Relaxed surfaces of RuSb (Pnma)

Miller indices refer to the conventional cell with roughly a = 6.0 Å, b = 3.7 Å, c = 6.6 Å. A slab's termination, or an adsorbate's site, needn't be the most stable one. Unless it was free, the lattice is the bulk crystal's, which may come from another functional.

A (011) slab (16 Ru and 16 Sb atoms), relaxed in r2SCAN:
32
Lattice="5.8844 0 0 0 7.6249 0 0 0 26.5085" pbc="T T F"
Sb 4.06 1.027 7.22
Sb 4.767 4.839 7.22
Ru 0.003 2.623 8.291
Ru 2.94 6.436 8.291
Ru 3.05 3.23 8.498
Ru 5.776 7.043 8.498
Sb 1.795 1.01 9.336
Sb 1.147 4.822 9.336
Sb 4.68 2.882 10.53
Sb 4.146 6.694 10.53
Ru 0.049 0.732 11.457
Ru 2.893 4.545 11.457
Ru 2.958 1.196 11.731
Ru 5.868 5.008 11.731
Sb 1.187 2.862 12.721
Sb 1.756 6.675 12.721
Sb 4.698 0.958 13.787
Sb 4.129 4.77 13.787
Ru 2.926 2.624 14.778
Ru 0.016 6.437 14.778
Ru 5.835 3.088 15.051
Ru 2.991 6.9 15.051
Sb 1.204 0.938 15.979
Sb 1.738 4.751 15.979
Sb 4.089 2.811 17.172
Sb 4.737 6.623 17.172
Ru 2.834 0.59 18.011
Ru 0.108 4.403 18.011
Ru 5.882 1.197 18.218
Ru 2.945 5.009 18.218
Sb 1.825 2.794 19.289
Sb 1.117 6.606 19.289

A (101) slab (12 Ru and 12 Sb atoms), relaxed in r2SCAN:
24
Lattice="3.8085 0 0 0 8.8465 0 0 0 26.5576" pbc="T T F"
Sb 0.952 7.746 7.287
Sb 0.952 2.647 7.897
Ru 2.856 0.705 8.004
Ru 0.952 5.269 8.319
Ru 2.856 3.331 9.644
Sb 2.856 5.972 9.884
Ru 0.952 7.874 9.853
Sb 2.856 0.759 10.566
Sb 0.952 3.125 11.58
Ru 2.856 4.876 12.338
Sb 0.952 6.753 12.336
Ru 0.952 0.552 12.406
Sb 2.856 1.075 14.222
Ru 0.952 2.952 14.219
Ru 2.856 7.277 14.151
Sb 2.856 4.703 14.978
Sb 0.952 7.069 15.991
Sb 0.952 1.856 16.674
Ru 2.856 8.801 16.704
Ru 0.952 4.497 16.914
Ru 2.856 2.559 18.239
Ru 0.952 7.123 18.554
Sb 2.856 5.181 18.66
Sb 2.856 0.082 19.271

A (210) slab (20 Ru and 20 Sb atoms), relaxed in r2SCAN:
40
Lattice="6.6056 0 0 0 9.6252 0 0 0 25.3564" pbc="T T F"
Sb 3.874 4.101 7.209
Sb 6.034 8.913 7.209
Ru 4.64 1.602 7.699
Ru 5.268 6.415 7.699
Sb 2.777 0.231 8.713
Ru 2.056 2.894 8.747
Sb 0.526 5.043 8.713
Ru 1.247 7.707 8.747
Sb 6.238 1.963 9.572
Sb 3.67 6.775 9.572
Ru 4.64 4.095 9.718
Ru 5.269 8.907 9.718
Ru 1.395 0.662 10.919
Ru 1.908 5.474 10.919
Sb 2.774 2.949 11.219
Sb 0.529 7.762 11.219
Sb 3.862 0.007 11.843
Sb 6.046 4.82 11.843
Ru 5.258 2.231 12.042
Ru 4.65 7.044 12.042
Ru 1.348 3.797 13.314
Ru 1.955 8.609 13.314
Sb 0.56 1.208 13.513
Sb 2.743 6.021 13.513
Sb 3.832 3.079 14.138
Sb 6.077 7.891 14.138
Ru 4.697 0.554 14.437
Ru 5.211 5.366 14.437
Ru 1.966 1.933 15.639
Ru 1.337 6.746 15.639
Sb 0.368 4.065 15.785
Sb 2.935 8.878 15.785
Sb 6.079 0.985 16.643
Ru 4.55 3.134 16.609
Sb 3.829 5.797 16.643
Ru 5.359 7.946 16.609
Ru 1.966 4.426 17.658
Ru 1.337 9.238 17.658
Sb 2.731 1.927 18.148
Sb 0.572 6.74 18.148
